Relaxed point defects in PtSbAs (Pbca)

Each is one defect in a periodic cell, named by the atoms that it adds and removes. Nearby atoms may have rearranged, and its site needn't be the most stable one. Unless it was free, the lattice is the bulk crystal's, which may come from another functional.

Pt in place of one As atom (As31Pt33Sb32, charge -1), loosely relaxed in r2SCAN+rVV10:
96
Lattice="0 12.6759 0 12.4856 6.338 0 0 6.338 -12.5157" pbc="T T T"
As 3.954 11.437 -11.715
As 10.172 11.526 -11.69
As 5.425 14.671 -11.694
As 11.661 14.683 -11.687
As 3.91 17.826 -11.677
As 10.17 17.857 -11.676
Pt 5.281 21.031 -11.693
As 11.679 20.995 -11.682
Pt 6.286 10.713 -11.042
Pt 3.157 13.775 -10.98
Pt 9.398 13.83 -10.978
Pt 6.165 16.977 -10.991
Pt 12.443 16.963 -10.974
Pt 9.384 20.146 -10.979
Pt 12.41 23.289 -10.971
Pt 3.035 7.324 -10.877
Sb 6.819 19.51 -10.374
Sb 2.404 9.847 -10.285
Sb 8.65 9.926 -10.283
Sb 0.719 13.055 -10.275
Sb 6.973 13.115 -10.287
Sb 2.377 16.224 -10.275
Sb 8.613 16.274 -10.283
Sb 0.625 6.706 -10.247
Sb 5.514 9.911 -8.589
Sb 3.804 6.711 -8.465
Sb 3.837 13.062 -8.504
Sb 10.055 13.086 -8.494
Sb 5.504 16.267 -8.511
Sb 11.746 16.257 -8.505
Sb 10.062 19.422 -8.516
Sb 11.746 22.584 -8.496
Pt 0.004 7.466 -7.784
Pt 6.255 7.484 -7.821
Pt 3.074 10.62 -7.815
Pt 9.307 10.634 -7.797
Pt 0.029 13.793 -7.802
Pt 6.271 13.814 -7.808
Pt 3.061 16.941 -7.78
Pt 9.304 16.978 -7.804
As 0.8 5.168 -7.089
As 2.272 8.348 -7.091
As 8.519 8.352 -7.105
As 0.812 11.506 -7.098
As 7.027 11.502 -7.106
As 2.293 14.662 -7.087
As 8.522 14.703 -7.092
As 7.041 17.882 -7.125
As 5.42 7.533 -5.433
As 3.949 10.688 -5.441
As 10.175 10.689 -5.428
As 11.657 13.848 -5.417
As 5.429 13.875 -5.424
As 3.942 17.013 -5.415
As 10.187 17.03 -5.436
As 11.664 20.192 -5.431
Pt 3.158 8.411 -4.729
Pt 9.4 8.407 -4.734
Pt 6.201 11.585 -4.708
Pt 12.439 11.556 -4.712
Pt 3.168 14.728 -4.71
Pt 9.411 14.748 -4.732
Pt 6.202 17.92 -4.745
Pt 12.446 17.902 -4.722
Sb 6.976 15.486 -4.05
Sb 0.73 2.765 -4.013
Sb 2.396 5.956 -4.029
Sb 0.719 9.111 -4.019
Sb 6.96 9.125 -4.021
Sb 2.408 12.281 -4.021
Sb 8.64 12.303 -4.022
Sb 8.646 18.638 -4.034
Sb 5.524 5.953 -2.259
Sb 3.846 9.11 -2.252
Sb 10.106 15.45 -2.252
Sb 10.096 9.113 -2.249
Sb 5.524 12.33 -2.207
Sb 11.768 12.277 -2.233
Sb 3.878 15.436 -2.215
Sb 11.782 18.62 -2.241
Pt 3.082 5.222 -1.567
Pt 6.367 14.788 -1.587
Pt 9.335 17.911 -1.562
Pt 0.054 2.045 -1.541
Pt 0.056 8.383 -1.545
Pt 6.287 8.398 -1.548
Pt 3.082 11.557 -1.544
Pt 9.323 11.567 -1.548
As 7.091 4.369 -0.858
As 0.823 4.333 -0.836
As 2.317 7.51 -0.839
As 8.555 7.528 -0.846
As 0.813 10.667 -0.828
As 7.049 10.691 -0.834
As 2.321 13.842 -0.784
As 8.566 13.865 -0.842

Sb in place of one Pt atom (As32Pt31Sb33, charge +1), loosely relaxed in r2SCAN+rVV10:
96
Lattice="0 12.6759 0 12.4856 6.338 0 0 6.338 -12.5157" pbc="T T T"
As 3.938 11.512 -11.687
As 10.164 11.505 -11.686
As 5.429 14.694 -11.686
As 11.658 14.706 -11.703
As 3.94 17.846 -11.694
As 10.173 17.859 -11.691
As 5.451 21.03 -11.691
As 11.665 21.014 -11.682
Pt 3.198 7.483 -11.02
Pt 6.202 10.638 -10.979
Pt 3.172 13.806 -10.979
Pt 9.385 13.814 -10.997
Pt 6.198 16.979 -10.978
Pt 12.452 17.004 -11.009
Pt 9.408 20.143 -10.964
Pt 12.433 23.294 -10.989
Sb 0.778 6.706 -10.485
Sb 2.4 9.92 -10.284
Sb 8.63 9.911 -10.27
Sb 0.731 13.098 -10.28
Sb 6.949 13.086 -10.286
Sb 2.399 16.247 -10.281
Sb 8.63 16.262 -10.28
Sb 6.966 19.421 -10.275
Sb 9.937 13.017 -8.555
Sb 11.711 16.446 -8.554
Sb 3.85 6.713 -8.537
Sb 5.528 9.914 -8.508
Sb 3.849 13.076 -8.511
Sb 5.531 16.244 -8.504
Sb 10.073 19.425 -8.49
Sb 11.742 22.591 -8.501
Sb 0.071 7.463 -7.83
Pt 6.279 7.454 -7.799
Pt 3.103 10.639 -7.799
Pt 9.28 10.606 -7.777
Pt 0.039 13.805 -7.803
Pt 6.278 13.796 -7.803
Pt 3.099 16.932 -7.801
Pt 9.285 16.977 -7.783
As 8.523 8.33 -7.074
As 0.832 11.528 -7.08
As 7.035 11.504 -7.076
As 2.303 14.661 -7.097
As 8.535 14.678 -7.086
As 7.044 17.849 -7.082
As 0.861 5.01 -7.017
As 2.472 8.382 -7.046
As 5.438 7.498 -5.416
As 3.946 10.686 -5.411
As 10.167 10.663 -5.411
As 5.42 13.839 -5.429
As 3.953 17.001 -5.428
As 10.172 17.003 -5.412
As 11.656 20.175 -5.434
As 11.623 13.822 -5.271
Pt 3.192 8.389 -4.693
Pt 9.399 8.382 -4.716
Pt 12.439 11.522 -4.689
Pt 6.192 11.553 -4.708
Pt 3.165 14.724 -4.733
Pt 9.385 14.727 -4.693
Pt 6.201 17.886 -4.709
Pt 12.435 17.889 -4.72
Sb 0.725 2.744 -4.029
Sb 2.412 5.931 -4.012
Sb 0.734 9.111 -3.989
Sb 6.966 9.1 -4.01
Sb 2.39 12.28 -4.015
Sb 8.627 12.274 -4.009
Sb 6.95 15.435 -4.009
Sb 8.639 18.613 -4.013
Sb 3.862 15.443 -2.263
Sb 5.524 5.937 -2.234
Sb 3.851 9.096 -2.225
Sb 10.09 9.103 -2.245
Sb 5.517 12.271 -2.235
Sb 11.752 12.279 -2.235
Sb 10.083 15.44 -2.224
Sb 11.756 18.611 -2.244
Pt 0.046 2.047 -1.559
Pt 3.084 5.209 -1.548
Pt 0.043 8.378 -1.528
Pt 6.289 8.382 -1.542
Pt 3.073 11.542 -1.55
Pt 9.315 11.551 -1.544
Pt 6.288 14.716 -1.541
Pt 9.317 17.888 -1.546
As 0.82 4.332 -0.854
As 2.323 13.852 -0.875
As 7.056 4.331 -0.836
As 2.308 7.502 -0.833
As 8.547 7.507 -0.848
As 0.808 10.664 -0.843
As 7.056 10.67 -0.837
As 8.546 13.843 -0.827

As in place of one Pt atom (As33Pt31Sb32, charge -1), relaxed in r2SCAN+rVV10:
96
Lattice="0 12.6759 0 12.4856 6.338 0 0 6.338 -12.5157" pbc="T T T"
As 3.925 11.502 -11.68
As 10.174 11.501 -11.686
As 5.435 14.686 -11.676
As 11.677 14.685 -11.697
As 3.937 17.844 -11.684
As 10.17 17.849 -11.686
As 5.444 21.033 -11.68
As 11.662 20.997 -11.684
Pt 3.191 7.477 -11.008
Pt 6.201 10.643 -10.974
Pt 3.166 13.802 -10.975
Pt 9.396 13.808 -10.988
Pt 6.198 16.981 -10.976
Pt 12.438 16.991 -10.988
Pt 9.401 20.134 -10.964
Pt 12.434 23.279 -11.005
Sb 0.774 6.683 -10.41
Sb 2.386 9.908 -10.264
Sb 8.635 9.913 -10.273
Sb 0.726 13.086 -10.275
Sb 6.963 13.086 -10.276
Sb 2.397 16.242 -10.275
Sb 8.629 16.259 -10.27
Sb 6.961 19.422 -10.267
Sb 3.826 6.742 -8.503
Sb 5.523 9.924 -8.501
Sb 10.027 13.046 -8.545
Sb 3.845 13.086 -8.503
Sb 5.523 16.255 -8.502
Sb 11.693 16.351 -8.532
Sb 10.076 19.42 -8.489
Sb 11.754 22.601 -8.505
As 0.074 7.445 -7.867
Pt 6.274 7.47 -7.8
Pt 9.295 10.626 -7.792
Pt 3.102 10.651 -7.792
Pt 0.038 13.81 -7.805
Pt 6.284 13.807 -7.802
Pt 3.09 16.931 -7.792
Pt 9.271 16.995 -7.776
As 0.858 5.1 -7.074
As 8.531 8.343 -7.083
As 0.808 11.511 -7.099
As 7.049 11.516 -7.084
As 2.296 14.671 -7.092
As 8.547 14.683 -7.089
As 7.031 17.862 -7.086
As 2.384 8.392 -7.027
As 5.439 7.505 -5.416
As 3.947 10.678 -5.422
As 10.18 10.668 -5.429
As 5.42 13.84 -5.429
As 11.626 13.848 -5.364
As 3.942 17.003 -5.42
As 10.17 17.001 -5.415
As 11.66 20.17 -5.435
Pt 3.206 8.382 -4.692
Pt 9.407 8.39 -4.722
Pt 12.441 11.54 -4.721
Pt 6.2 11.557 -4.711
Pt 3.163 14.717 -4.73
Pt 9.387 14.73 -4.686
Pt 6.195 17.89 -4.708
Pt 12.438 17.88 -4.722
Sb 0.724 2.757 -4.04
Sb 2.401 5.938 -4.018
Sb 0.729 9.086 -4.006
Sb 6.97 9.101 -4.01
Sb 2.393 12.269 -4.019
Sb 8.641 12.272 -4.015
Sb 6.948 15.438 -4.011
Sb 8.643 18.616 -4.017
Sb 11.757 12.272 -2.252
Sb 3.851 15.434 -2.253
Sb 5.522 5.937 -2.233
Sb 3.856 9.097 -2.228
Sb 10.096 9.101 -2.249
Sb 5.52 12.271 -2.237
Sb 10.088 15.436 -2.227
Sb 11.767 18.608 -2.246
Pt 0.048 2.05 -1.562
Pt 3.08 5.207 -1.553
Pt 0.043 8.369 -1.534
Pt 6.291 8.381 -1.535
Pt 3.081 11.543 -1.545
Pt 9.319 11.547 -1.545
Pt 6.283 14.717 -1.538
Pt 9.322 17.89 -1.547
As 2.31 13.842 -0.853
As 0.821 4.33 -0.846
As 7.057 4.333 -0.836
As 2.311 7.503 -0.833
As 8.557 7.51 -0.843
As 0.816 10.654 -0.849
As 7.055 10.668 -0.837
As 8.547 13.841 -0.828

As in place of one Pt atom (As65Pt63Sb64, charge +1), relaxed in r2SCAN+rVV10:
192
Lattice="-12.4856 0 12.5157 -12.4856 0 -12.5157 -12.4856 -12.6759 0" pbc="T T T"
Sb -24.205 -12.31 -10.404
Sb -22.567 -9.098 -10.279
Sb -18.004 -5.931 -10.275
Sb -16.342 -2.77 -10.275
Sb -27.457 -12.322 -8.55
Sb -21.129 -12.271 -8.511
Sb -19.439 -9.096 -8.499
Sb -21.124 -5.921 -8.504
Sb -14.886 -5.938 -8.498
Sb -13.218 -2.765 -8.492
As -24.914 -11.576 -7.852
Pt -21.873 -8.364 -7.803
Pt -18.685 -5.215 -7.799
Pt -15.68 -2.063 -7.789
As -22.568 -10.637 -7.053
As -24.152 -7.494 -7.088
As -17.91 -7.5 -7.088
As -16.428 -4.353 -7.087
As -17.934 -1.172 -7.087
As -11.635 -1.249 -7.053
As -19.523 -11.516 -5.419
As -27.293 -8.341 -5.418
As -21.028 -8.339 -5.419
As -14.791 -8.349 -5.424
As -19.545 -5.178 -5.425
As -13.304 -5.181 -5.427
As -21.042 -2.012 -5.426
As -14.807 -2.012 -5.419
As -8.542 -2.014 -5.428
As -25.818 -11.521 -5.344
Pt -28.063 -10.63 -4.701
Pt -21.777 -10.64 -4.696
Pt -15.561 -10.635 -4.719
Pt -25.021 -7.462 -4.72
Pt -18.769 -7.464 -4.715
Pt -12.528 -7.468 -4.718
Pt -21.809 -4.299 -4.719
Pt -15.568 -4.303 -4.716
Pt -9.319 -4.299 -4.719
Pt -18.782 -1.132 -4.717
Pt -12.53 -1.132 -4.722
Pt -6.283 -1.13 -4.717
Sb -30.506 -9.915 -4.016
Sb -24.241 -9.903 -4.008
Sb -18.001 -9.913 -4.012
Sb -22.574 -6.746 -4.017
Sb -16.326 -6.75 -4.019
Sb -24.254 -3.579 -4.024
Sb -18.012 -3.58 -4.019
Sb -11.763 -3.582 -4.027
Sb -16.342 -0.408 -4.016
Sb -10.074 -0.413 -4.013
Sb -27.369 -9.909 -2.232
Sb -21.119 -9.914 -2.223
Sb -14.879 -9.913 -2.244
Sb -25.699 -6.746 -2.243
Sb -19.457 -6.746 -2.242
Sb -13.211 -6.744 -2.244
Sb -21.128 -3.578 -2.243
Sb -14.885 -3.575 -2.243
Sb -8.639 -3.577 -2.243
Sb -19.456 -0.408 -2.241
Sb -13.213 -0.396 -2.239
Sb -6.966 -0.407 -2.242
Pt -31.169 -10.632 -1.54
Pt -24.926 -10.628 -1.529
Pt -18.682 -10.632 -1.535
Pt -12.44 -10.636 -1.546
Pt -28.14 -7.461 -1.538
Pt -21.898 -7.464 -1.539
Pt -15.652 -7.462 -1.543
Pt -9.41 -7.464 -1.539
Pt -24.931 -4.298 -1.543
Pt -18.687 -4.295 -1.54
Pt -12.442 -4.29 -1.547
Pt -6.199 -4.297 -1.542
Pt -21.896 -1.129 -1.543
Pt -15.655 -1.125 -1.542
Pt -9.407 -1.128 -1.539
Pt -3.17 -1.13 -1.545
As -35.138 -11.506 -0.858
As -16.423 -11.511 -0.851
As -28.905 -11.508 -0.836
As -22.664 -11.51 -0.832
As -30.403 -8.338 -0.837
As -24.162 -8.338 -0.833
As -17.917 -8.337 -0.838
As -11.674 -8.339 -0.848
As -28.906 -5.169 -0.837
As -22.665 -5.171 -0.84
As -16.422 -5.17 -0.841
As -10.177 -5.171 -0.841
As -24.163 -2.009 -0.846
As -17.919 -2.001 -0.838
As -11.674 -2 -0.844
As -5.434 -2.004 -0.841
As -32.01 -10.673 0.829
As -25.783 -10.672 0.839
As -19.548 -10.671 0.832
As -13.302 -10.67 0.829
As -27.281 -7.509 0.835
As -21.044 -7.511 0.834
As -14.797 -7.503 0.828
As -8.548 -7.503 0.832
As -25.787 -4.351 0.831
As -19.542 -4.339 0.832
As -13.301 -4.331 0.826
As -7.054 -4.338 0.832
As -21.033 -1.171 0.826
As -14.796 -1.166 0.83
As -8.556 -1.17 0.833
As -2.322 -1.18 0.827
Pt -28.047 -11.551 1.536
Pt -21.807 -11.553 1.54
Pt -34.268 -11.543 1.508
Pt -15.576 -11.546 1.515
Pt -31.254 -8.38 1.536
Pt -25.017 -8.382 1.542
Pt -18.778 -8.38 1.534
Pt -12.521 -8.367 1.518
Pt -28.047 -5.217 1.537
Pt -21.806 -5.218 1.532
Pt -15.565 -5.214 1.532
Pt -9.317 -5.21 1.532
Pt -25.026 -2.062 1.527
Pt -18.772 -2.045 1.537
Pt -12.532 -2.041 1.531
Pt -6.29 -2.046 1.534
Sb -30.485 -12.27 2.241
Sb -24.248 -12.27 2.239
Sb -18.016 -12.268 2.23
Sb -28.815 -9.102 2.241
Sb -22.578 -9.103 2.242
Sb -16.342 -9.097 2.229
Sb -24.245 -5.937 2.243
Sb -18.006 -5.931 2.235
Sb -11.759 -5.92 2.229
Sb -22.57 -2.771 2.232
Sb -16.33 -2.762 2.236
Sb -10.093 -2.761 2.238
Sb -27.372 -12.271 4.014
Sb -21.134 -12.272 4.017
Sb -25.693 -9.106 4.019
Sb -19.452 -9.102 4.015
Sb -13.25 -8.989 3.983
Sb -21.124 -5.941 4.011
Sb -14.897 -5.921 4.016
Sb -19.439 -2.765 4.013
Sb -13.205 -2.758 4.011
Sb -6.971 -2.767 4.014
Pt -24.929 -11.553 4.714
Pt -18.692 -11.555 4.714
Pt -31.163 -11.548 4.717
Pt -28.136 -8.385 4.719
Pt -21.896 -8.383 4.717
Pt -15.678 -8.369 4.72
Pt -24.927 -5.218 4.718
Pt -18.684 -5.21 4.712
Pt -12.447 -5.205 4.709
Pt -21.883 -2.067 4.711
Pt -15.65 -2.043 4.714
Pt -9.411 -2.045 4.716
As -28.903 -10.673 5.424
As -22.669 -10.673 5.421
As -16.419 -10.68 5.418
As -24.159 -7.505 5.423
As -17.931 -7.499 5.43
As -22.658 -4.352 5.422
As -16.428 -4.327 5.425
As -10.182 -4.335 5.422
As -17.912 -1.162 5.424
As -11.671 -1.163 5.422
As -25.786 -11.517 7.086
As -19.547 -11.518 7.087
As -21.041 -8.347 7.089
As -19.544 -5.177 7.085
As -13.304 -5.176 7.086
As -14.793 -2.009 7.088
Pt -21.81 -10.635 7.794
Pt -18.781 -7.467 7.8
Pt -15.567 -4.297 7.795
Pt -12.531 -1.13 7.795
Sb -24.253 -9.918 8.492
Sb -22.571 -6.747 8.497
Sb -16.337 -6.741 8.5
Sb -18.01 -3.58 8.494
Sb -16.326 -0.408 8.491
Sb -10.088 -0.409 8.493
Sb -21.12 -9.911 10.264
Sb -19.456 -6.746 10.276
Sb -14.884 -3.579 10.269
Sb -13.215 -0.41 10.269

One Sb vacancy (As64Pt64Sb63, charge -3), relaxed in r2SCAN+rVV10:
191
Lattice="-12.4856 0 12.5157 -12.4856 0 -12.5157 -12.4856 -12.6759 0" pbc="T T T"
Sb -18.007 -5.925 -10.268
Sb -16.32 -2.75 -10.289
Sb -22.618 -9.197 -10.249
Sb -27.251 -12.268 -8.541
Sb -21.184 -12.268 -8.535
Sb -19.455 -9.103 -8.503
Sb -21.128 -5.933 -8.498
Sb -14.885 -5.924 -8.494
Sb -13.174 -2.74 -8.533
Pt -21.891 -8.379 -7.794
Pt -18.684 -5.201 -7.796
Pt -15.624 -2.032 -7.816
Pt -24.907 -11.461 -7.725
As -22.667 -10.659 -7.095
As -24.164 -7.498 -7.1
As -17.918 -7.502 -7.091
As -16.415 -4.317 -7.099
As -17.892 -1.156 -7.099
As -11.658 -1.101 -7.147
As -25.812 -11.532 -5.396
As -19.547 -11.514 -5.432
As -27.273 -8.354 -5.426
As -21.031 -8.344 -5.421
As -14.786 -8.35 -5.418
As -19.539 -5.177 -5.419
As -13.294 -5.177 -5.425
As -21.03 -2.004 -5.424
As -14.783 -2.007 -5.44
As -8.551 -2.012 -5.428
Pt -28.051 -10.632 -4.7
Pt -21.805 -10.63 -4.714
Pt -15.559 -10.633 -4.71
Pt -25.01 -7.465 -4.713
Pt -18.767 -7.468 -4.71
Pt -12.523 -7.47 -4.72
Pt -21.803 -4.299 -4.714
Pt -15.56 -4.296 -4.722
Pt -9.315 -4.305 -4.716
Pt -18.763 -1.127 -4.723
Pt -12.524 -1.135 -4.728
Pt -6.286 -1.129 -4.722
Sb -30.495 -9.912 -4.023
Sb -24.257 -9.922 -4.011
Sb -18.004 -9.921 -4.016
Sb -22.566 -6.749 -4.012
Sb -16.319 -6.748 -4.014
Sb -24.248 -3.572 -4.015
Sb -18.002 -3.577 -4.018
Sb -11.756 -3.58 -4.024
Sb -16.318 -0.41 -4.025
Sb -10.084 -0.407 -4.028
Sb -13.205 -0.402 -2.252
Sb -27.364 -9.915 -2.236
Sb -21.12 -9.916 -2.238
Sb -14.861 -9.927 -2.207
Sb -19.446 -6.751 -2.232
Sb -13.197 -6.764 -2.234
Sb -25.695 -6.749 -2.235
Sb -21.116 -3.578 -2.24
Sb -14.871 -3.585 -2.244
Sb -8.641 -3.585 -2.238
Sb -19.446 -0.405 -2.249
Sb -6.963 -0.411 -2.245
Pt -31.154 -10.637 -1.549
Pt -24.921 -10.629 -1.527
Pt -18.677 -10.639 -1.537
Pt -12.436 -10.646 -1.525
Pt -28.137 -7.465 -1.536
Pt -21.89 -7.463 -1.527
Pt -15.645 -7.472 -1.536
Pt -9.412 -7.488 -1.524
Pt -24.928 -4.286 -1.528
Pt -18.677 -4.298 -1.538
Pt -12.432 -4.307 -1.54
Pt -6.199 -4.301 -1.541
Pt -21.885 -1.126 -1.544
Pt -15.645 -1.13 -1.544
Pt -9.406 -1.128 -1.544
Pt -3.167 -1.131 -1.545
As -35.173 -11.537 -0.77
As -28.899 -11.513 -0.835
As -22.657 -11.509 -0.837
As -16.403 -11.508 -0.819
As -11.682 -8.375 -0.812
As -30.403 -8.345 -0.832
As -24.154 -8.339 -0.824
As -17.907 -8.35 -0.83
As -28.909 -5.173 -0.84
As -22.654 -5.161 -0.824
As -16.407 -5.174 -0.834
As -10.17 -5.188 -0.831
As -24.148 -1.97 -0.832
As -17.912 -2.002 -0.841
As -11.673 -2.006 -0.844
As -5.43 -2.005 -0.838
As -25.78 -10.672 0.842
As -19.522 -10.691 0.843
As -32.019 -10.647 0.808
As -27.28 -7.514 0.839
As -21.023 -7.497 0.845
As -14.775 -7.53 0.833
As -25.803 -4.394 0.815
As -19.53 -4.338 0.842
As -13.279 -4.342 0.841
As -7.051 -4.34 0.836
As -21.034 -1.161 0.837
As -14.79 -1.166 0.833
As -8.55 -1.168 0.833
As -2.273 -1.181 0.809
As -8.585 -7.545 0.871
As -13.062 -10.889 1.003
Pt -34.234 -11.565 1.526
Pt -21.8 -11.55 1.536
Pt -15.514 -11.56 1.529
Pt -28.046 -11.549 1.54
Pt -31.248 -8.371 1.542
Pt -25.008 -8.379 1.548
Pt -18.755 -8.393 1.541
Pt -12.528 -8.393 1.537
Pt -28.053 -5.218 1.536
Pt -15.547 -5.216 1.538
Pt -9.314 -5.218 1.541
Pt -25.026 -2.118 1.472
Pt -18.761 -2.042 1.534
Pt -12.525 -2.037 1.535
Pt -6.286 -2.04 1.537
Pt -21.797 -5.195 1.551
Sb -30.502 -12.259 2.231
Sb -24.239 -12.265 2.241
Sb -17.964 -12.275 2.246
Sb -28.819 -9.101 2.249
Sb -22.561 -9.096 2.242
Sb -16.299 -9.126 2.23
Sb -17.988 -5.941 2.237
Sb -11.747 -5.95 2.244
Sb -16.325 -2.76 2.238
Sb -10.086 -2.764 2.238
Sb -22.591 -2.713 2.238
Sb -24.228 -5.926 2.252
Sb -27.376 -12.262 4.021
Sb -21.114 -12.264 4.014
Sb -25.687 -9.094 4.025
Sb -19.433 -9.102 4.021
Sb -13.204 -9.112 4.002
Sb -21.123 -5.924 4.025
Sb -14.873 -5.937 4.017
Sb -19.447 -2.758 4.005
Sb -13.201 -2.754 4.014
Sb -6.952 -2.752 4.016
Pt -31.19 -11.553 4.708
Pt -24.926 -11.547 4.716
Pt -18.671 -11.549 4.713
Pt -28.133 -8.377 4.721
Pt -21.883 -8.38 4.719
Pt -15.643 -8.386 4.713
Pt -24.924 -5.204 4.715
Pt -18.674 -5.205 4.709
Pt -12.432 -5.198 4.715
Pt -21.887 -2.044 4.718
Pt -15.645 -2.037 4.715
Pt -9.4 -2.035 4.714
As -28.917 -10.667 5.428
As -22.658 -10.671 5.421
As -16.377 -10.703 5.399
As -24.149 -7.495 5.426
As -17.904 -7.5 5.425
As -22.661 -4.326 5.426
As -16.411 -4.332 5.418
As -10.17 -4.326 5.423
As -17.919 -1.161 5.414
As -11.666 -1.159 5.423
As -25.778 -11.504 7.092
As -19.535 -11.51 7.086
As -21.034 -8.349 7.096
As -19.537 -5.178 7.085
As -13.293 -5.175 7.089
As -14.793 -2.005 7.092
Pt -21.805 -10.636 7.794
Pt -18.775 -7.47 7.799
Pt -15.561 -4.3 7.797
Pt -12.527 -1.124 7.799
Sb -24.242 -9.916 8.511
Sb -22.566 -6.755 8.51
Sb -16.327 -6.755 8.494
Sb -18.008 -3.579 8.491
Sb -16.329 -0.403 8.496
Sb -10.082 -0.403 8.497
Sb -21.146 -9.953 10.297
Sb -19.462 -6.757 10.28
Sb -14.886 -3.579 10.269
Sb -13.214 -0.397 10.274
